Relaxed structures from a DFT study of one Cu atom on free-standing monolayer 1H-MoS2 with two S vacancies, one in each face and as close as they can be, at 6% biaxial tension

They can include metastable forms and reference structures, such as a clean host or a free molecule. Learned potentials proposed many of the starting structures, and made any amorphous part.

A slab (CuMo27S52, net moment 1 μB), relaxed in r2SCAN+rVV10:
80
Lattice="15.1323 8.7367 0 -15.1323 8.7367 0 0 0 17" pbc="T T F"
S -5.042 2.91 6.987
S -1.677 2.885 6.977
S 1.684 2.931 6.95
S 5.051 2.919 6.971
S -10.089 5.824 6.979
S -6.726 5.82 6.974
S -3.366 5.822 6.973
S -0.003 5.822 6.974
S 3.369 5.844 6.962
S 6.727 5.83 6.965
S 10.089 5.826 6.974
S -11.782 8.74 6.976
S -8.405 8.735 6.97
S -5.05 8.729 6.969
S -1.686 8.731 6.966
S 1.681 8.738 6.966
S 5.047 8.744 6.968
S 8.408 8.74 6.972
S 11.795 8.745 6.978
S -6.727 11.647 6.966
S -3.378 11.632 6.963
S -0.003 11.638 6.972
S 3.365 11.647 6.97
S 6.729 11.65 6.973
S -1.697 14.547 6.951
S 1.674 14.567 6.975
Mo -1.748 1.011 8.515
Mo 1.751 1.065 8.454
Mo -6.726 3.883 8.478
Mo -3.364 3.891 8.484
Mo 0.001 3.87 8.467
Mo 3.369 3.911 8.462
Mo 6.729 3.889 8.466
Mo -11.776 6.798 8.473
Mo -8.405 6.793 8.474
Mo -5.046 6.792 8.473
Mo -1.686 6.796 8.47
Mo 1.685 6.801 8.466
Mo 5.047 6.803 8.467
Mo 8.403 6.797 8.469
Mo -10.079 9.71 8.47
Mo -6.728 9.706 8.47
Mo -3.369 9.7 8.468
Mo -0.004 9.7 8.466
Mo 3.362 9.709 8.469
Mo 6.727 9.709 8.472
Mo 10.081 9.703 8.484
Mo -5.048 12.612 8.467
Mo -1.704 12.599 8.463
Mo 1.684 12.608 8.47
Mo 5.046 12.618 8.473
Mo -0.045 15.421 8.455
Mo -3.352 15.536 8.466
S -5.048 2.913 9.976
S -1.673 2.913 9.991
S 1.692 2.927 9.971
S 5.048 2.923 9.959
S -10.09 5.825 9.968
S -6.726 5.825 9.976
S -3.365 5.833 9.976
S 0.001 5.822 9.961
S 3.369 5.84 9.968
S 6.725 5.828 9.968
S 10.09 5.824 9.96
S -8.405 8.738 9.972
S -5.049 8.734 9.971
S -1.685 8.734 9.969
S 1.679 8.737 9.968
S 5.044 8.741 9.97
S 8.398 8.733 9.976
S 11.773 8.728 9.99
S -11.794 8.756 9.962
S -6.728 11.65 9.968
S -3.375 11.634 9.968
S -0.008 11.638 9.959
S 3.363 11.645 9.971
S 6.724 11.648 9.976
S -1.69 14.543 9.972
S 1.654 14.57 9.963
Cu 0.054 17.44 10.05
